Relaxed point defects in Zn2SnGeN4 (I-4)

Each is one defect in a periodic cell, named by the atoms that it adds and removes. Nearby atoms may have rearranged, and its site needn't be the most stable one. Unless it was free, the lattice is the bulk crystal's, which may come from another functional.

One N vacancy (Ge10N39Sn10Zn20, charge -1), loosely relaxed in r2SCAN:
79
Lattice="4.6466 0 9.166 -9.2932 4.6466 0 -4.6466 -9.2932 0" pbc="T T T"
Zn -4.648 -9.283 0.031
Sn -7.119 -7.201 0.022
Zn -4.702 -4.691 0.001
Sn -11.62 -2.33 0.003
Zn -4.589 0.029 0.088
N -8.052 -5.701 1.211
N -3.413 -5.71 1.21
N -10.5 -3.578 1.196
N -1.215 -3.563 1.208
N -5.865 -3.534 1.201
N -8.066 -1.057 1.205
N -3.392 -1.09 1.235
N -5.872 1.09 1.203
N -8.038 3.554 1.2
N -5.775 -8.23 1.317
Zn -4.633 -6.942 2.313
Ge -11.605 -4.648 2.284
Ge -6.977 -4.623 2.267
Ge -2.321 -4.633 2.29
Zn -9.292 -2.314 2.28
Zn -4.648 -2.319 2.3
Ge -6.971 0.013 2.293
Ge -2.274 -0.007 2.314
Zn -9.273 2.327 2.284
Zn -4.628 2.352 2.269
N -3.424 1.084 3.333
N -3.369 -8.2 3.38
N -5.897 -5.702 3.355
N -1.235 -5.731 3.362
N -8.045 -3.512 3.374
N -3.4 -3.531 3.364
N -5.898 -1.089 3.375
N -1.231 -1.147 3.388
N -8.046 1.101 3.384
N -5.886 3.549 3.376
Zn -7.02 -6.929 4.508
Zn -2.334 -6.944 4.579
Sn -9.297 -4.614 4.575
Sn -4.654 -4.629 4.588
Sn -0.011 -4.638 4.603
Zn -6.981 -2.305 4.598
Zn -2.327 -2.331 4.601
Sn -4.641 0.012 4.58
Sn -0.017 0.019 4.574
Zn -6.969 2.333 4.582
N -1.227 1.255 5.659
N -1.118 -8.03 5.807
N -8.214 -5.873 5.782
N -3.548 -5.863 5.755
N -5.756 -3.377 5.8
N -1.11 -3.399 5.834
N -8.222 -1.248 5.821
N -3.555 -1.242 5.799
N 1.088 -1.239 5.8
N -5.754 1.252 5.799
Ge -4.562 -7.16 6.786
Zn -2.325 0.034 6.839
Zn 2.318 0.006 6.806
Ge -0.033 -6.969 6.924
Zn -6.941 -4.672 6.867
Zn -2.343 -4.699 6.911
Ge -4.651 -2.315 6.879
Ge -0.001 -2.311 6.891
Zn -6.982 -0.001 6.881
Ge -4.655 2.343 6.867
N -5.657 -5.921 7.883
N -3.581 1.243 7.947
N -5.747 3.45 7.949
N -1.149 -5.944 8.024
N -8.208 -3.44 7.951
N -3.557 -3.396 7.954
N 1.058 -3.431 7.967
N -5.729 -1.216 7.962
N -1.029 -1.145 7.971
Zn -4.62 -4.684 9.133
Sn -2.284 2.343 9.116
Sn -2.308 -2.287 9.152
Sn 2.322 -2.329 9.163
Zn -4.645 0.014 9.16

One Ge vacancy (Ge9N40Sn10Zn20, charge -4), loosely relaxed in r2SCAN:
79
Lattice="4.6466 0 9.166 -9.2932 4.6466 0 -4.6466 -9.2932 0" pbc="T T T"
Zn -4.644 -4.649 0.004
Sn -11.629 -2.358 0.012
Sn -2.314 -2.288 0.005
Zn -9.297 0.004 0.002
Zn -0.001 0 0.018
N -5.852 -8.195 1.236
N -8.049 -5.712 1.203
N -3.421 -5.723 1.215
N -5.872 -3.564 1.211
N -1.23 -3.573 1.201
N -8.063 -1.077 1.209
N -5.899 1.077 1.192
N -8.08 3.538 1.221
N -10.527 -3.545 1.266
N -3.422 -1.11 1.258
Zn -4.655 2.327 2.235
Zn -4.653 -6.978 2.315
Ge -11.648 -4.665 2.293
Ge -6.954 -4.662 2.292
Ge -2.337 -4.631 2.3
Zn -9.287 -2.32 2.292
Zn -4.648 -2.337 2.314
Zn 0 -2.31 2.296
Ge -6.973 0.018 2.282
Ge -2.299 -0.002 2.293
N -1.207 -5.729 3.324
N -3.443 1.103 3.309
N -3.396 -8.209 3.386
N -5.886 -5.732 3.379
N -8.04 -3.548 3.364
N -3.427 -3.544 3.363
N -5.905 -1.089 3.369
N -1.229 -1.114 3.366
N -8.049 1.095 3.381
N -5.889 3.536 3.358
Zn -2.341 -6.96 4.589
Sn -9.296 -4.65 4.571
Sn -0.035 -4.629 4.59
Zn -6.97 -2.321 4.581
Zn -2.33 -2.319 4.569
Sn -4.617 -0.003 4.57
Zn -6.973 2.33 4.582
Zn -2.309 2.307 4.583
Sn -4.603 -4.733 4.676
Sn -0.047 0.081 4.666
N -3.351 -5.812 5.728
N -1.293 1.167 5.726
N -8.219 -5.899 5.771
N -10.364 -3.392 5.773
N -5.773 -3.399 5.772
N -1.075 -3.352 5.806
N -3.586 -1.284 5.797
N -8.207 -1.229 5.791
N 1.127 -1.24 5.779
N -5.739 1.23 5.787
Ge -0.027 -6.946 6.88
Zn -6.975 -4.671 6.883
Zn -2.349 -4.651 6.867
Ge -4.679 -2.352 6.87
Ge 0.03 -2.29 6.872
Zn -6.97 0 6.879
Zn -2.298 -0.001 6.858
Zn 2.324 0.033 6.886
Ge -4.622 2.298 6.873
N -5.682 3.397 7.949
N -1.075 -5.846 7.977
N -5.807 -5.683 8.012
N -8.253 -3.398 7.95
N -3.58 -3.402 7.969
N 1.095 -3.412 7.96
N -5.743 -1.239 7.965
N -1.065 -1.242 7.972
N 1.162 1.042 8.023
N -3.573 1.194 7.964
Sn -2.395 -7.019 9.091
Sn -2.251 2.371 9.067
Zn -4.665 -4.668 9.157
Sn -2.322 -2.323 9.158
Zn 0.021 0.021 9.159

One Ge vacancy (Ge9N40Sn10Zn20, charge -3, atomic moments summing to 0.7 μB), loosely relaxed in r2SCAN:
79
Lattice="4.6466 0 9.166 -9.2932 4.6466 0 -4.6466 -9.2932 0" pbc="T T T"
Zn -4.64 -4.645 0.005
Sn -11.628 -2.358 0.013
Sn -2.313 -2.31 0.001
Zn -9.298 0.002 0.004
Zn 0.005 -0.004 0.013
N -5.866 -8.2 1.219
N -8.056 -5.705 1.211
N -3.427 -5.726 1.217
N -5.869 -3.564 1.212
N -1.238 -3.58 1.21
N -8.068 -1.076 1.214
N -3.43 -1.091 1.222
N -5.901 1.084 1.189
N -8.085 3.542 1.221
N -10.527 -3.544 1.267
Zn -4.665 2.331 2.244
Zn -4.654 -6.982 2.311
Ge -11.648 -4.663 2.289
Ge -6.952 -4.655 2.297
Ge -2.343 -4.64 2.304
Zn -9.29 -2.319 2.297
Zn -4.648 -2.332 2.309
Zn 0 -2.315 2.291
Ge -6.972 0.017 2.281
Ge -2.31 0.001 2.293
N -1.221 -5.733 3.341
N -1.242 -1.119 3.35
N -3.441 1.107 3.312
N -3.406 -8.212 3.384
N -5.89 -5.743 3.38
N -3.434 -3.552 3.378
N -8.039 -3.546 3.367
N -5.9 -1.088 3.366
N -8.048 1.097 3.376
N -5.894 3.541 3.359
Zn -2.332 -6.982 4.576
Sn -9.289 -4.656 4.569
Sn -0.024 -4.628 4.585
Zn -6.966 -2.32 4.58
Zn -2.335 -2.311 4.57
Sn -4.619 0 4.572
Zn -6.972 2.329 4.58
Zn -2.308 2.301 4.596
Sn -4.633 -4.727 4.673
Sn -0.06 0.067 4.653
N -3.317 -5.794 5.715
N -1.271 1.166 5.74
N -8.215 -5.899 5.777
N -10.365 -3.397 5.773
N -5.773 -3.401 5.782
N -1.079 -3.353 5.796
N -3.586 -1.28 5.798
N -8.204 -1.231 5.787
N 1.12 -1.24 5.776
N -5.742 1.233 5.787
Ge -0.015 -6.952 6.874
Zn -6.969 -4.679 6.893
Zn -2.328 -4.623 6.881
Ge -4.676 -2.347 6.875
Ge 0.023 -2.292 6.87
Zn -6.968 -0.003 6.877
Zn -2.311 0.004 6.86
Zn 2.348 0.007 6.856
Ge -4.626 2.301 6.871
N -5.696 3.402 7.95
N -1.068 -5.843 7.964
N -5.782 -5.705 8.003
N -8.251 -3.402 7.951
N -3.575 -3.403 7.969
N 1.088 -3.415 7.953
N -5.744 -1.239 7.967
N -1.072 -1.238 7.968
N -3.582 1.201 7.968
N 1.214 1.018 8.059
Sn -2.358 -6.965 9.125
Sn -2.26 2.379 9.067
Zn -4.67 -4.66 9.156
Sn -2.325 -2.319 9.165
Zn -0.018 0.021 9.159

One Sn vacancy (Ge10N40Sn9Zn20, charge -3, atomic moments summing to 0.7 μB), loosely relaxed in r2SCAN:
79
Lattice="4.6466 0 9.166 -9.2932 4.6466 0 -4.6466 -9.2932 0" pbc="T T T"
Sn -6.978 -6.981 0
Zn -9.289 -4.648 -0.001
Zn -4.643 -4.645 0.011
Sn -11.622 -2.327 0.024
Sn -2.325 -2.315 0.009
Zn -9.301 0.004 0.001
Zn -0.005 -0.004 0.011
N -5.888 -8.222 1.199
N -8.062 -5.716 1.213
N -3.441 -5.724 1.222
N -10.491 -3.574 1.196
N -5.88 -3.566 1.221
N -1.227 -3.588 1.204
N -8.069 -1.082 1.215
N -3.459 -1.056 1.173
N -5.884 1.08 1.197
N -8.05 3.572 1.191
Ge -6.97 -4.651 2.302
Ge -11.649 -4.628 2.315
Ge -2.328 -4.643 2.297
Zn -9.31 -2.325 2.298
Zn -4.621 -2.312 2.288
Ge -6.97 0.007 2.289
Ge -2.284 -0.05 2.323
Zn -4.651 2.318 2.289
Zn -4.662 -7.071 2.368
Zn -0.002 -2.232 2.351
N -3.344 -8.135 3.304
N -1.28 -1.153 3.309
N -3.408 1.103 3.342
N -5.901 -5.751 3.367
N -1.247 -5.742 3.381
N -3.407 -3.551 3.384
N -8.053 -3.55 3.382
N -5.89 -1.097 3.371
N -8.044 1.098 3.361
N -5.886 3.539 3.352
Zn -2.394 -7.04 4.579
Sn -9.314 -4.661 4.588
Sn -4.64 -4.672 4.583
Sn -0.013 -4.62 4.581
Zn -6.97 -2.319 4.585
Zn -2.246 -2.239 4.568
Sn -4.623 0.01 4.577
Zn -2.25 2.235 4.588
Zn -7.039 2.389 4.579
N -1.094 -8.036 5.802
N -8.2 -5.9 5.785
N -3.542 -5.891 5.811
N -5.75 -3.41 5.791
N -1.105 -3.398 5.812
N -3.557 -1.257 5.795
N -8.199 -1.237 5.791
N -5.746 1.246 5.782
N -1.155 1.27 5.843
N 1.18 -1.288 5.863
Ge -4.691 -7.021 6.826
Ge 0.026 -2.281 6.842
Zn -2.246 0 6.795
Zn 2.25 0.009 6.821
Ge -0.002 -6.965 6.876
Zn -6.971 -4.671 6.877
Zn -2.325 -4.648 6.869
Ge -4.649 -2.326 6.868
Zn -6.971 0.019 6.879
Ge -4.65 2.318 6.876
N -1.077 -5.869 7.963
N -5.704 -5.845 7.971
N -8.212 -3.418 7.952
N -3.568 -3.419 7.952
N 1.069 -3.437 7.972
N -5.732 -1.235 7.953
N -1.085 -1.235 7.955
N -3.588 1.206 7.956
N 1.07 1.242 7.956
N -5.716 3.427 7.961
Zn -0.011 0.009 9.136
Sn -2.327 2.328 9.134
Sn -2.318 -2.319 9.16

One interstitial N atom (Ge10N41Sn10Zn20, charge +1, atomic moments summing to 1.5 μB), loosely relaxed in r2SCAN:
81
Lattice="4.6466 0 9.166 -9.2932 4.6466 0 -4.6466 -9.2932 0" pbc="T T T"
Sn -6.991 -6.986 0
Sn -2.347 -2.311 0.016
Zn -4.672 0.01 0.003
Zn -0.022 -0.006 0.011
Sn -6.978 2.334 0.001
N -2.964 -5.666 1.148
N -5.958 -8.293 1.205
N -4.243 -5.823 1.18
N -8.077 -5.738 1.217
N -10.472 -3.588 1.24
N -5.944 -3.524 1.212
N -1.155 -3.483 1.223
N -3.482 -1.102 1.224
N -8.106 -1.038 1.229
N -5.886 1.087 1.217
N -8.061 3.604 1.206
Ge -11.622 -4.635 2.301
Ge -7.004 -4.643 2.292
Zn -9.281 -2.301 2.319
Zn -4.691 -2.33 2.285
Zn 0.042 -2.255 2.31
Ge -6.981 0.019 2.304
Ge -2.392 -0.044 2.313
Zn -4.665 2.323 2.298
Ge -2.131 -4.501 2.413
Zn -4.917 -7.18 2.482
N -3.423 -8.18 3.377
N -5.979 -5.743 3.424
N -1.189 -5.718 3.436
N -3.407 -3.551 3.363
N -8.062 -3.54 3.381
N -5.918 -1.1 3.376
N -1.259 -1.099 3.381
N -8.042 1.127 3.388
N -3.434 1.094 3.382
N -5.908 3.557 3.378
Zn -2.33 -6.957 4.588
Sn -4.668 -4.661 4.57
Sn -9.311 -4.64 4.588
Zn -6.977 -2.327 4.587
Zn -2.324 -2.311 4.595
Sn -9.233 0.027 4.647
Sn -4.684 0.006 4.592
Sn -0.016 -0.009 4.609
Zn -6.968 2.34 4.598
Zn -2.396 2.31 4.628
N -1.113 -8.041 5.796
N -8.234 -5.888 5.813
N -3.574 -5.9 5.779
N -5.745 -3.399 5.789
N -1.102 -3.386 5.81
N -8.171 -1.253 5.833
N -3.538 -1.231 5.771
N 1.094 -1.24 5.812
N -5.771 1.252 5.817
N -1.12 1.256 5.796
Zn -6.982 -4.672 6.84
Zn -2.366 -4.644 6.823
Ge -4.614 -2.322 6.83
Ge -4.663 -6.971 6.874
Ge -0.016 -6.968 6.867
Ge -0.018 -2.296 6.886
Zn -6.969 0.003 6.901
Zn -2.339 0.016 6.871
Zn 2.316 0.009 6.882
Ge -4.675 2.329 6.892
N -1.155 -5.891 7.889
N -3.578 -3.423 7.94
N -5.67 -1.212 7.918
N -5.733 -5.86 7.95
N -8.239 -3.431 7.956
N 1.056 -3.42 7.964
N -1.101 -1.206 7.961
N -3.578 1.236 7.952
N 1.052 1.218 7.952
N -5.75 3.428 7.968
Zn -0.265 -4.494 8.964
Sn -6.805 -2.47 9.028
Zn -4.617 -4.679 9.156
Sn -2.386 -2.272 9.163
Zn -4.648 0.031 9.162

One interstitial N atom (Ge10N41Sn10Zn20, charge +3), loosely relaxed in r2SCAN:
81
Lattice="4.6466 0 9.166 -9.2932 4.6466 0 -4.6466 -9.2932 0" pbc="T T T"
Sn -2.274 -2.285 0.003
Zn -4.609 0.024 0.007
N -5.806 -8.189 1.21
N -8.081 -5.769 1.186
N -3.366 -5.749 1.197
N -10.476 -3.6 1.223
N -6.146 -3.561 1.19
N -1.213 -3.553 1.221
N -4.991 -3.505 1.178
N -3.34 -1.003 1.205
N -5.867 1.05 1.196
N -8.049 3.566 1.212
N -8.089 -1.081 1.259
Zn -4.584 -6.984 2.275
Ge -11.601 -4.664 2.294
Ge -2.278 -4.656 2.287
Zn -9.312 -2.353 2.313
Ge -6.94 0.002 2.305
Ge -2.242 0.058 2.307
Zn -9.259 2.335 2.294
Zn -4.691 2.259 2.3
Ge -7.214 -4.916 2.532
Zn -4.309 -2.037 2.563
N -3.363 -8.19 3.367
N -5.856 -5.779 3.379
N -1.232 -5.754 3.373
N -8.082 -3.582 3.424
N -3.359 -3.565 3.395
N -5.853 -1.104 3.382
N -1.214 -1.089 3.375
N -8.023 1.088 3.371
N -3.37 1.126 3.374
N -5.878 3.52 3.365
Zn -2.317 -6.964 4.584
Sn -4.623 -4.653 4.604
Zn -6.96 -2.328 4.58
Zn -2.254 -2.3 4.613
Sn -9.276 -0.007 4.575
Sn 0.044 0.009 4.579
Sn -4.621 0.05 4.609
Zn -6.97 2.316 4.584
Zn -2.314 2.291 4.646
Sn -9.369 -4.682 4.657
N -1.122 -8.035 5.817
N -8.186 -5.906 5.803
N -3.524 -5.89 5.802
N -5.763 -3.418 5.768
N -1.073 -3.403 5.798
N -8.174 -1.252 5.789
N -3.532 -1.245 5.787
N 1.127 -1.24 5.793
N -5.736 1.267 5.805
N -1.059 1.253 5.794
Ge -4.683 -2.324 6.809
Ge 0.031 -2.318 6.843
Zn -6.918 -0.011 6.821
Zn -2.308 0.061 6.817
Ge -4.619 -6.963 6.885
Zn -6.961 -4.675 6.873
Zn -2.289 -4.65 6.851
Ge -9.265 -2.35 6.853
Zn 2.321 -0.006 6.893
Ge -4.633 2.323 6.898
N -1.047 -5.871 7.938
N -8.191 -3.435 7.94
N -3.593 -3.439 7.904
N 1.145 -3.38 7.919
N -5.7 -1.233 7.949
N -1.024 -1.189 7.932
N -5.707 -5.874 7.954
N -3.554 1.205 7.96
N 1.102 1.23 7.958
N -5.693 3.445 7.955
Zn 0.344 -4.875 8.857
Sn -2.547 -2.046 8.912
Sn -2.273 -6.997 9.148
Zn -9.251 -4.65 9.162
Zn -4.642 -4.661 9.153
Sn -6.91 -2.392 9.152
Zn -4.691 0.041 9.16
Sn -2.31 2.322 9.164

One interstitial N atom (Ge10N41Sn10Zn20, charge -1), loosely relaxed in r2SCAN:
81
Lattice="4.6466 0 9.166 -9.2932 4.6466 0 -4.6466 -9.2932 0" pbc="T T T"
Sn -6.943 -6.83 0.02
Zn -9.244 -4.63 -0.001
Sn -2.354 -2.305 0
Zn -9.281 -0.004 0.003
N -6.372 -4.152 0.907
N -5.25 -3.085 0.914
N -5.826 -8.121 1.197
N -3.393 -5.699 1.193
N -10.505 -3.571 1.196
N -1.218 -3.548 1.201
N -8.061 -1.126 1.201
N -3.343 -0.969 1.207
N -5.907 1.028 1.183
N -8.063 3.588 1.198
N -8.263 -5.873 1.281
Zn -4.628 -6.902 2.285
Ge -11.611 -4.633 2.28
Ge -2.307 -4.627 2.286
Zn -9.279 -2.352 2.284
Ge -6.982 -0.034 2.276
Ge -2.263 0.088 2.278
Zn -4.748 2.218 2.327
Zn -9.286 2.344 2.282
Ge -7.148 -4.812 2.377
Zn -4.493 -2.181 2.403
N -3.378 -8.153 3.349
N -5.905 -5.767 3.426
N -1.228 -5.744 3.352
N -8.094 -3.58 3.425
N -3.341 -3.538 3.416
N -5.889 -1.077 3.396
N -1.213 -1.047 3.358
N -8.046 1.093 3.35
N -3.378 1.118 3.391
N -5.928 3.54 3.373
Zn -2.313 -6.941 4.579
Sn -9.349 -4.672 4.617
Sn -4.641 -4.627 4.575
Zn -6.961 -2.343 4.561
Zn -2.279 -2.278 4.586
Sn -9.288 0.003 4.576
Sn -4.63 0.024 4.585
Sn 0.03 0.052 4.574
Zn -6.988 2.318 4.58
Zn -2.326 2.328 4.636
N -1.111 -8.031 5.796
N -8.203 -5.882 5.818
N -3.53 -5.862 5.788
N -5.741 -3.384 5.785
N -1.064 -3.365 5.775
N -8.175 -1.257 5.761
N -3.537 -1.226 5.781
N 1.139 -1.191 5.764
N -5.722 1.278 5.774
N -1.069 1.283 5.797
Ge -9.275 -2.326 6.846
Ge 0.038 -2.271 6.835
Zn -6.926 -0.006 6.811
Zn -2.317 0.042 6.841
Ge -4.613 -6.942 6.881
Zn -6.956 -4.635 6.87
Zn -2.297 -4.609 6.868
Ge -4.631 -2.311 6.857
Zn 2.329 0.038 6.911
Ge -4.657 2.34 6.896
N 1.193 -3.377 7.804
N -5.714 -5.851 7.947
N -1.027 -5.849 7.887
N -8.197 -3.414 7.939
N -3.555 -3.39 7.919
N -5.712 -1.21 7.937
N -1.052 -1.136 7.85
N -3.568 1.233 7.954
N 1.123 1.289 7.971
N -5.717 3.445 7.975
Zn 0.151 -4.634 9.028
Sn -2.24 -2.298 9.123
Zn 0.034 0.021 9.134
Zn -0.003 -9.256 9.163
Sn -6.95 -2.318 9.155
Sn -2.31 2.335 9.157

One interstitial N atom (Ge10N41Sn10Zn20, charge -3), loosely relaxed in r2SCAN:
81
Lattice="4.6466 0 9.166 -9.2932 4.6466 0 -4.6466 -9.2932 0" pbc="T T T"
Sn -6.944 -6.973 0.006
Zn -4.589 -4.64 0.006
Sn -6.998 2.328 0.01
Sn -2.38 -2.375 0.066
N -3.339 -0.81 1.145
N -5.785 -8.146 1.226
N -3.354 -5.947 1.247
N -8.144 -5.838 1.227
N -6.149 -3.681 1.174
N -10.443 -3.626 1.204
N -3.627 -3.452 1.15
N -8.066 -1.095 1.205
N -10.285 1.111 1.222
N -5.914 1.069 1.211
N -8.046 3.611 1.219
Ge -2.452 -4.474 2.155
Zn -4.616 -6.948 2.323
Ge -7.091 -4.7 2.306
Ge -11.583 -4.633 2.299
Zn -9.331 -2.292 2.3
Zn -4.617 -2.339 2.296
Ge -6.988 -0.023 2.29
Ge -2.279 0.089 2.279
Zn -9.245 2.346 2.312
Zn -4.684 2.262 2.311
N -1.286 -5.701 3.31
N -5.875 -1.128 3.346
N -3.355 -8.189 3.394
N -5.925 -5.743 3.391
N -8.123 -3.575 3.407
N -1.228 -1.049 3.372
N -8.006 1.084 3.413
N -3.375 1.134 3.411
N -5.901 3.525 3.387
N -3.324 -3.56 3.655
Sn -0.051 -4.649 4.547
Zn -6.991 -2.347 4.547
Zn -6.972 -6.953 4.62
Zn -2.307 -6.902 4.553
Sn -9.344 -4.656 4.628
Sn -4.662 -4.652 4.614
Zn -2.286 -2.26 4.631
Sn -4.621 -0.016 4.555
Sn 0.02 0.036 4.577
Zn -6.972 2.311 4.619
N -8.216 -1.276 5.743
N -1.135 -8.029 5.817
N -8.215 -5.898 5.813
N -3.561 -5.914 5.819
N -5.798 -3.4 5.801
N -1.091 -3.379 5.785
N -3.556 -1.222 5.822
N 1.108 -1.197 5.768
N -5.701 1.234 5.762
N -1.099 1.248 5.809
Zn -2.308 -4.638 6.846
Ge -4.663 -2.336 6.85
Ge 0.047 -2.334 6.833
Zn -6.946 -0.049 6.802
Ge -4.642 -6.978 6.887
Zn -6.987 -4.661 6.872
Ge -9.29 -2.32 6.87
Zn -2.306 -0.013 6.886
Zn 2.321 -0.017 6.912
Ge -4.664 2.311 6.894
N 1.192 -3.42 7.694
N -8.219 -3.448 7.926
N -3.593 -3.442 7.905
N -5.718 -1.245 7.944
N -1.061 -1.249 7.949
N -3.545 1.218 7.932
N -5.739 -5.884 7.955
N -1.06 -5.855 7.952
N 1.083 1.236 7.954
N -5.729 3.407 7.972
Sn -2.348 -2.352 9.145
Zn -4.611 -4.689 9.152
Sn -6.936 -2.393 9.159
Zn -4.631 -0.009 9.16
Zn -0.014 0.02 9.157
Zn 4.631 -0.001 9.164

One interstitial N atom (Ge10N41Sn10Zn20, charge +2, atomic moments summing to 0.8 μB), loosely relaxed in r2SCAN:
81
Lattice="4.6466 0 9.166 -9.2932 4.6466 0 -4.6466 -9.2932 0" pbc="T T T"
Sn -2.289 -2.298 0.006
Zn -4.62 0.014 0.006
N -5.81 -8.187 1.207
N -8.092 -5.779 1.197
N -3.36 -5.751 1.195
N -10.474 -3.597 1.219
N -6.244 -3.577 1.197
N -1.207 -3.552 1.217
N -5.043 -3.506 1.198
N -3.344 -1.002 1.21
N -5.867 1.051 1.2
N -8.047 3.569 1.211
N -8.09 -1.07 1.252
Zn -4.592 -6.97 2.273
Ge -11.597 -4.658 2.292
Ge -2.282 -4.647 2.282
Zn -9.305 -2.344 2.309
Ge -6.945 0 2.303
Ge -2.244 0.057 2.306
Zn -9.259 2.336 2.292
Zn -4.684 2.269 2.299
Ge -7.166 -4.844 2.465
Zn -4.325 -2.072 2.539
N -3.365 -8.185 3.364
N -5.86 -5.761 3.367
N -1.233 -5.75 3.368
N -8.085 -3.574 3.42
N -3.339 -3.555 3.409
N -5.852 -1.108 3.378
N -1.211 -1.087 3.375
N -8.023 1.09 3.374
N -3.369 1.124 3.374
N -5.884 3.527 3.37
Zn -2.313 -6.965 4.583
Sn -9.348 -4.673 4.642
Sn -4.622 -4.649 4.594
Zn -6.954 -2.336 4.579
Zn -2.247 -2.303 4.617
Sn -9.274 -0.008 4.578
Sn -4.618 0.043 4.602
Sn 0.041 0.011 4.581
Zn -6.969 2.32 4.585
Zn -2.307 2.31 4.626
N -1.117 -8.037 5.817
N -8.183 -5.901 5.805
N -3.524 -5.891 5.797
N -5.751 -3.414 5.773
N -1.069 -3.409 5.803
N -8.173 -1.256 5.787
N -3.527 -1.245 5.785
N 1.124 -1.241 5.799
N -5.731 1.266 5.799
N -1.063 1.257 5.793
Ge -4.663 -2.328 6.821
Zn -6.919 -0.008 6.823
Zn -2.296 0.043 6.825
Ge -4.62 -6.964 6.88
Zn -6.955 -4.671 6.873
Zn -2.29 -4.654 6.854
Ge -9.263 -2.348 6.857
Ge 0.031 -2.326 6.852
Zn 2.323 -0.005 6.891
Ge -4.628 2.323 6.891
N -1.045 -5.873 7.943
N -8.19 -3.435 7.944
N -3.588 -3.446 7.902
N 1.146 -3.401 7.911
N -5.695 -1.228 7.941
N -1.031 -1.21 7.942
N -5.705 -5.874 7.953
N -3.548 1.207 7.953
N 1.096 1.224 7.956
N -5.698 3.435 7.957
Zn 0.302 -4.842 8.908
Sn -2.505 -2.124 8.976
Sn -6.904 -2.379 9.147
Sn -2.288 -6.989 9.152
Zn -9.255 -4.652 9.161
Zn -4.636 -4.666 9.155
Zn -4.671 0.034 9.16
Sn -2.308 2.323 9.164

One interstitial Zn atom (Ge10N40Sn10Zn21, charge +2), loosely relaxed in r2SCAN:
81
Lattice="4.6466 0 9.166 -9.2932 4.6466 0 -4.6466 -9.2932 0" pbc="T T T"
Sn -7.004 -6.991 0.008
N -5.888 -8.243 1.193
N -8.141 -5.754 1.197
N -3.303 -5.73 1.19
N -10.508 -3.576 1.209
N -6.004 -3.558 1.213
N -1.163 -3.548 1.202
N -8.084 -1.091 1.221
N -3.417 -1.079 1.197
N -5.89 1.051 1.209
N -8.06 3.571 1.203
Zn -4.656 -4.654 2.018
Zn -4.638 -7.173 2.294
Ge -11.598 -4.669 2.28
Ge -2.132 -4.666 2.304
Ge -7.177 -4.636 2.303
Zn -9.302 -2.333 2.289
Zn -4.678 -2.136 2.301
Ge -6.998 0.003 2.294
Ge -2.327 -0.014 2.296
Zn -9.259 2.345 2.298
Zn -4.687 2.28 2.292
N -5.882 -5.683 3.321
N -3.422 -3.632 3.334
N -3.375 -8.222 3.381
N -1.189 -5.774 3.421
N -8.121 -3.536 3.427
N -5.926 -1.081 3.401
N -1.252 -1.117 3.364
N -8.055 1.101 3.381
N -3.398 1.098 3.359
N -5.899 3.52 3.362
Zn -2.322 -6.985 4.588
Sn -9.347 -4.682 4.612
Zn -6.988 -2.326 4.593
Zn -2.33 -2.326 4.575
Sn -9.256 0.002 4.626
Sn -4.648 0.019 4.59
Sn -0.001 -0.019 4.581
Zn -6.974 2.317 4.584
Zn -2.327 2.305 4.575
Sn -4.659 -4.66 4.727
N -1.129 -8.067 5.805
N -8.189 -5.909 5.779
N -3.534 -5.934 5.82
N -5.781 -3.382 5.824
N -1.113 -3.404 5.796
N -8.188 -1.26 5.833
N -3.552 -1.259 5.772
N 1.103 -1.245 5.785
N -1.098 1.247 5.77
N -5.745 1.255 5.793
Ge -0.011 -2.295 6.846
Zn -2.33 0.008 6.845
Ge -4.657 -7.007 6.888
Zn -6.995 -4.678 6.878
Zn -2.338 -4.65 6.87
Ge -9.301 -2.37 6.856
Ge -4.648 -2.308 6.87
Zn -6.93 -0.003 6.855
Zn 2.312 -0.017 6.889
Ge -4.639 2.313 6.874
N -5.734 -5.889 7.938
N -1.121 -5.93 7.921
N -8.229 -3.45 7.949
N -3.583 -3.431 7.936
N 1.115 -3.378 7.901
N -1.081 -1.212 7.936
N -3.562 1.209 7.939
N -5.715 3.417 7.948
N -5.714 -1.216 7.956
N 1.065 1.196 7.962
Zn 0.028 -4.671 8.789
Zn -4.675 -4.655 9.127
Sn -6.938 -2.378 9.115
Sn -2.361 -2.283 9.116
Zn -4.621 -0.004 9.149
Sn 2.348 -2.322 9.165
Zn -0.018 -0.004 9.163
Sn -2.328 2.309 9.161
Zn -4.643 4.621 9.157
